Relaxed structures: Pbcn Mo2C(010) on R3m InGaZnO4(11-20)

4 cells of Mo2C(010) on 2 of InGaZnO4(11-20), with [100] along [2-201]; the film is strained by +0.6% and −0.6% in the plane and +0.1% along its normal. The learned potential PET-MAD placed the film on the substrate, for up to three pairs of terminations. DFT then relaxed up to 6 Å on each side of the interface, with the rest of the substrate held and the rest of the film rigid, and the same atoms of each slab alone.

The interface (32 C, 22 Ga, 22 In, 64 Mo, 88 O and 22 Zn atoms), relaxed in r2SCAN+rVV10:
250
Lattice="-3.822 8.5737 0 -11.4659 0 0 0 0 43.2" pbc="T T F"
O -13.31 4.18 7.073
O -7.577 4.18 7.073
O -13.363 7.833 7.103
O -7.63 7.833 7.103
O -11.153 2.14 7.183
O -5.42 2.14 7.183
O -9.683 5.733 7.216
O -3.95 5.733 7.216
In -9.531 3.436 7.331
In -3.798 3.436 7.331
Ga -13.57 6.018 7.345
Ga -7.837 6.018 7.345
Zn -11.1 0.28 7.442
Zn -5.367 0.28 7.442
O -8.553 2 8.743
O -2.82 2 8.743
In -12.398 3.05 8.744
In -6.665 3.05 8.744
O -10.439 8.067 8.711
O -4.706 8.067 8.711
Zn -12.371 8.566 8.725
Zn -6.638 8.566 8.725
Ga -10.542 6.088 8.825
Ga -4.809 6.088 8.825
O -12.428 6.097 8.888
O -6.695 6.097 8.888
O -10.586 4.138 9.057
O -4.853 4.138 9.057
O -13.33 8.072 10.437
O -7.597 8.072 10.437
O -11.488 1.94 10.474
O -5.755 1.94 10.474
In -9.554 2.963 10.5
In -3.821 2.963 10.5
O -7.678 4.095 10.467
O -1.945 4.095 10.467
Ga -13.383 6.053 10.505
Ga -7.65 6.053 10.505
O -9.55 6.177 10.482
O -3.817 6.177 10.482
Zn -15.267 8.552 10.494
Zn -9.534 8.552 10.494
Zn -8.599 0.006 12.13
Zn -2.866 0.006 12.13
O -8.599 1.974 12.13
O -2.866 1.974 12.13
In -12.421 3.033 12.13
In -6.688 3.033 12.13
O -10.51 4.107 12.13
O -4.777 4.107 12.13
O -12.421 6.074 12.13
Ga -10.51 6.055 12.13
O -6.688 6.074 12.13
Ga -4.777 6.055 12.13
O -10.51 8.024 12.13
O -4.777 8.024 12.13
Zn -11.466 0.006 13.785
Zn -5.733 0.006 13.785
O -11.466 1.974 13.785
O -5.733 1.974 13.785
In -9.555 3.033 13.785
In -3.822 3.033 13.785
O -7.644 4.107 13.785
O -1.911 4.107 13.785
Ga -13.377 6.055 13.785
O -9.555 6.074 13.785
Ga -7.644 6.055 13.785
O -3.822 6.074 13.785
O -13.377 8.024 13.785
O -7.644 8.024 13.785
Zn -8.599 0.006 15.44
Zn -2.866 0.006 15.44
O -8.599 1.974 15.44
O -2.866 1.974 15.44
In -12.421 3.033 15.44
In -6.688 3.033 15.44
O -10.51 4.107 15.44
O -4.777 4.107 15.44
O -12.421 6.074 15.44
Ga -10.51 6.055 15.44
O -6.688 6.074 15.44
Ga -4.777 6.055 15.44
O -10.51 8.024 15.44
O -4.777 8.024 15.44
Zn -11.466 0.006 17.095
Zn -5.733 0.006 17.095
O -11.466 1.974 17.095
O -5.733 1.974 17.095
In -9.555 3.033 17.095
In -3.822 3.033 17.095
O -7.644 4.107 17.095
O -1.911 4.107 17.095
Ga -13.377 6.055 17.095
O -9.555 6.074 17.095
Ga -7.644 6.055 17.095
O -3.822 6.074 17.095
O -13.377 8.024 17.095
O -7.644 8.024 17.095
Zn -8.599 0.006 18.75
Zn -2.866 0.006 18.75
O -8.599 1.974 18.75
O -2.866 1.974 18.75
In -12.421 3.033 18.75
In -6.688 3.033 18.75
O -10.51 4.107 18.75
O -4.777 4.107 18.75
O -12.421 6.074 18.75
Ga -10.51 6.055 18.75
O -6.688 6.074 18.75
Ga -4.777 6.055 18.75
O -10.51 8.024 18.75
O -4.777 8.024 18.75
O -11.42 1.909 20.344
O -9.513 6.068 20.316
O -7.705 8 20.349
Zn -5.771 0.038 20.413
In -9.507 2.993 20.385
In -3.828 3.055 20.389
O -1.911 4.09 20.406
Ga -7.616 6.03 20.392
Ga -13.361 6.069 20.408
O -3.795 6.125 20.391
Zn -15.256 8.521 20.427
O -5.754 1.998 20.477
O -7.607 4.096 20.478
O -13.321 8.079 20.501
O -10.64 4.077 21.849
Ga -10.506 6.025 21.886
O -6.492 6.144 21.937
Zn -6.676 8.524 21.9
O -2.854 1.89 21.953
In -12.395 2.861 21.97
O -12.374 6.08 21.993
O -10.602 8.009 22.039
O -4.674 4.064 22.102
Ga -4.596 6.043 22.12
O -4.769 8.141 22.141
O -8.571 2.129 22.224
In -6.615 3.061 22.204
Zn -8.707 0.082 22.287
O -9.167 5.748 23.203
O -3.299 6.331 23.398
In -9.654 3.526 23.597
Ga -7.343 6.215 23.607
O -7.741 8.167 23.554
In -3.674 2.733 23.697
O -1.823 3.789 23.654
Ga -13.037 5.644 23.697
Zn -9.685 7.851 23.719
Zn -0.606 0.253 23.935
O -11.344 2.138 23.876
O -6.729 4.353 24.023
O -5.864 1.944 24.115
O -13.553 8.518 24.194
C -2.193 1.171 25.329
Mo -14.537 7.031 25.437
Mo -12.626 2.899 25.54
C -8.83 3.09 25.543
Mo -5.366 3.684 25.53
C -10.743 7.61 25.467
C -4.197 5.317 25.574
Mo -6.965 7.954 25.602
Mo -9.773 1.303 25.656
Mo -6.021 0.854 25.759
Mo -7.941 4.966 25.782
Mo -11.643 5.796 25.846
Mo -0.886 0.327 26.894
Mo -3.459 1.923 26.911
C -11.245 2.139 26.892
C -13.223 6.478 26.944
C -4.535 0.061 26.957
Mo -10.184 3.99 27
Mo -2.831 4.637 26.98
Mo -5.441 6.161 26.996
Mo -9.441 6.82 27.038
Mo -12.089 8.304 27.042
Mo -7.613 2.468 27.13
C -6.537 4.345 27.088
Mo -10.038 1.469 28.537
Mo -12.517 2.85 28.48
C -3.148 3.231 28.522
Mo -14.467 7.139 28.541
C -5.062 7.582 28.523
Mo -5.839 0.702 28.604
C -7.941 1.062 28.615
Mo -5.229 3.633 28.559
Mo -7.783 5.008 28.632
C -9.864 5.4 28.558
Mo -11.953 5.795 28.593
Mo -7.145 7.979 28.568
C -10.344 0.02 30.028
Mo -0.921 0.432 30.007
Mo -3.472 1.8 30.015
C -5.53 2.183 30.04
Mo -10.175 3.939 30.029
C -12.239 4.296 30.011
Mo -2.833 4.692 30.016
Mo -5.385 6.085 30.015
C -7.446 6.495 30.033
Mo -9.513 6.859 30.041
Mo -7.597 2.549 30.06
Mo -12.105 8.211 30.065
Mo -5.897 0.765 31.582
C -2.2 1.107 31.575
Mo -9.969 1.45 31.577
Mo -12.586 2.909 31.582
C -8.889 3.25 31.575
Mo -5.191 3.593 31.577
Mo -7.809 5.052 31.582
C -4.111 5.394 31.575
Mo -11.88 5.737 31.577
Mo -14.497 7.196 31.582
C -10.8 7.537 31.575
Mo -7.102 7.88 31.577
C -4.589 0.034 33.035
Mo -0.907 0.363 33.046
Mo -3.493 1.848 33.043
C -11.278 2.177 33.035
Mo -7.596 2.506 33.046
Mo -10.182 3.992 33.043
C -6.5 4.32 33.035
Mo -2.818 4.65 33.046
Mo -5.404 6.135 33.043
C -13.189 6.464 33.035
Mo -9.507 6.793 33.046
Mo -12.093 8.279 33.043
Mo -5.855 0.66 34.62
C -7.932 1.106 34.643
Mo -10.012 1.553 34.617
Mo -12.543 2.803 34.62
C -3.155 3.25 34.643
Mo -5.234 3.696 34.617
Mo -7.766 4.947 34.62
C -9.843 5.393 34.643
Mo -11.923 5.84 34.617
Mo -14.455 7.09 34.62
C -5.066 7.537 34.643
Mo -7.146 7.983 34.617
Mo -0.781 0.537 35.838
Mo -3.618 1.679 35.836
Mo -7.469 2.68 35.838
Mo -10.306 3.822 35.836
Mo -2.692 4.824 35.838
Mo -5.529 5.966 35.836
Mo -9.38 6.967 35.838
Mo -12.217 8.109 35.836
C -10.319 0.032 36.163
C -5.542 2.175 36.163
C -12.23 4.319 36.163
C -7.453 6.462 36.163

The strained slab of Pbcn Mo2C(010) alone (32 C and 64 Mo atoms), relaxed in r2SCAN+rVV10:
96
Lattice="-3.822 8.5737 0 -11.4659 0 0 0 0 24" pbc="T T F"
C -2.185 1.165 6.665
C -8.873 3.308 6.666
C -4.096 5.452 6.665
C -10.784 7.595 6.665
Mo -6.054 0.809 6.966
Mo -9.782 1.522 6.966
Mo -12.742 2.952 6.966
Mo -5.005 3.665 6.966
Mo -7.965 5.096 6.966
Mo -11.693 5.809 6.966
Mo -14.653 7.239 6.966
Mo -6.916 7.952 6.966
C -4.574 0.094 8.151
Mo -0.847 0.388 8.165
Mo -3.523 1.942 8.164
C -11.263 2.237 8.151
Mo -7.536 2.532 8.165
Mo -10.212 4.085 8.164
C -6.485 4.38 8.151
Mo -2.758 4.675 8.165
Mo -5.434 6.229 8.164
C -13.174 6.524 8.151
Mo -9.446 6.818 8.165
Mo -12.123 8.373 8.164
C -7.919 1.165 9.737
C -3.141 3.309 9.737
C -9.829 5.452 9.737
C -5.052 7.595 9.737
Mo -5.813 0.757 9.775
Mo -10.025 1.573 9.774
Mo -12.501 2.901 9.775
Mo -5.247 3.716 9.774
Mo -7.724 5.044 9.775
Mo -11.936 5.86 9.774
Mo -14.412 7.187 9.775
Mo -7.158 8.003 9.774
C -10.307 0.092 11.228
Mo -0.909 0.472 11.235
Mo -3.462 1.858 11.235
C -5.53 2.236 11.228
Mo -7.598 2.615 11.235
Mo -10.15 4.002 11.235
C -12.218 4.379 11.228
Mo -2.821 4.759 11.235
Mo -5.372 6.145 11.235
C -7.441 6.523 11.228
Mo -9.509 6.902 11.235
Mo -12.061 8.289 11.235
Mo -5.883 0.823 12.781
C -2.186 1.165 12.774
Mo -9.954 1.508 12.776
Mo -12.571 2.967 12.781
C -8.874 3.308 12.774
Mo -5.176 3.651 12.776
Mo -7.794 5.11 12.781
C -4.097 5.452 12.774
Mo -11.865 5.795 12.776
Mo -14.482 7.254 12.781
C -10.785 7.595 12.774
Mo -7.087 7.938 12.776
C -4.574 0.091 14.234
Mo -0.892 0.421 14.245
Mo -3.479 1.906 14.242
C -11.263 2.235 14.234
Mo -7.581 2.564 14.245
Mo -10.167 4.05 14.242
C -6.486 4.378 14.234
Mo -2.804 4.708 14.245
Mo -5.39 6.193 14.242
C -13.174 6.522 14.234
Mo -9.492 6.851 14.245
Mo -12.078 8.336 14.242
Mo -5.84 0.718 15.819
C -7.917 1.164 15.842
Mo -9.997 1.611 15.816
Mo -12.529 2.861 15.819
C -3.14 3.308 15.842
Mo -5.22 3.754 15.816
Mo -7.751 5.004 15.819
C -9.828 5.451 15.842
Mo -11.908 5.898 15.816
Mo -14.44 7.148 15.819
C -5.051 7.594 15.842
Mo -7.131 8.041 15.816
Mo -0.766 0.595 17.037
Mo -3.603 1.737 17.035
Mo -7.454 2.738 17.037
Mo -10.292 3.88 17.035
Mo -2.677 4.882 17.037
Mo -5.514 6.024 17.035
Mo -9.365 7.025 17.037
Mo -12.203 8.167 17.035
C -10.305 0.09 17.362
C -5.527 2.233 17.362
C -12.216 4.377 17.362
C -7.438 6.52 17.362

The strained slab of Pbcn Mo2C(010) alone (32 C and 64 Mo atoms), relaxed in r2SCAN+rVV10:
96
Lattice="-3.822 8.5737 0 -11.4659 0 0 0 0 24" pbc="T T F"
C -2.714 0.953 6.648
C -9.402 3.097 6.648
C -4.625 5.241 6.648
C -11.313 7.383 6.648
Mo -0.74 0.836 6.807
Mo -4.688 1.068 6.807
Mo -7.428 2.98 6.807
Mo -11.376 3.212 6.807
Mo -2.651 5.123 6.807
Mo -6.598 5.355 6.807
Mo -9.34 7.267 6.807
Mo -13.287 7.499 6.807
C -6.058 2.024 8.117
C -12.746 4.167 8.116
C -7.969 6.311 8.116
C -14.658 8.454 8.116
Mo -7.099 0.204 8.297
Mo -9.795 1.701 8.296
Mo -2.322 2.348 8.297
Mo -5.018 3.844 8.296
Mo -9.01 4.491 8.297
Mo -11.706 5.987 8.297
Mo -4.233 6.635 8.297
Mo -6.929 8.131 8.297
Mo -0.683 0.61 9.688
C -8.447 0.953 9.731
Mo -4.744 1.296 9.688
Mo -7.372 2.753 9.688
C -3.67 3.096 9.731
Mo -11.433 3.439 9.688
Mo -2.594 4.896 9.688
C -10.358 5.24 9.731
Mo -6.655 5.583 9.688
Mo -9.283 7.04 9.688
C -5.581 7.383 9.731
Mo -13.344 7.726 9.688
Mo -7.158 0.267 11.255
Mo -9.736 1.639 11.255
C -11.791 2.025 11.251
Mo -2.381 2.41 11.255
Mo -4.959 3.782 11.255
C -7.014 4.168 11.251
Mo -9.069 4.553 11.255
Mo -11.647 5.926 11.255
C -13.702 6.312 11.251
Mo -4.292 6.697 11.255
Mo -6.87 8.069 11.255
C -8.925 8.455 11.251
Mo -0.656 0.564 12.734
C -2.714 0.951 12.743
Mo -4.772 1.343 12.735
Mo -7.345 2.707 12.734
C -9.402 3.094 12.743
Mo -11.46 3.486 12.735
Mo -2.567 4.851 12.734
C -4.625 5.238 12.743
Mo -6.683 5.63 12.735
Mo -9.256 6.994 12.734
C -11.313 7.381 12.743
Mo -13.371 7.773 12.735
Mo -7.14 0.235 14.274
Mo -9.757 1.672 14.28
C -6.058 2.023 14.256
Mo -2.363 2.379 14.274
Mo -4.979 3.815 14.28
C -12.746 4.167 14.256
Mo -9.051 4.522 14.274
Mo -11.668 5.959 14.28
C -7.969 6.31 14.256
Mo -4.274 6.666 14.274
Mo -6.89 8.102 14.28
C -14.657 8.454 14.256
Mo -0.679 0.609 15.743
Mo -4.746 1.295 15.739
Mo -7.367 2.753 15.743
Mo -11.435 3.438 15.739
Mo -2.59 4.896 15.743
Mo -6.657 5.582 15.739
Mo -9.278 7.04 15.743
Mo -13.346 7.725 15.739
C -8.445 0.951 15.795
C -3.668 3.095 15.795
C -10.357 5.238 15.795
C -5.579 7.381 15.795
Mo -7.068 0.06 17.11
Mo -9.818 1.845 17.109
Mo -2.291 2.204 17.11
Mo -5.04 3.989 17.109
Mo -8.979 4.347 17.11
Mo -11.729 6.132 17.109
Mo -4.202 6.491 17.11
Mo -6.951 8.276 17.109
C -11.788 2.026 17.337
C -7.01 4.169 17.337
C -13.699 6.313 17.337
C -8.921 8.456 17.337
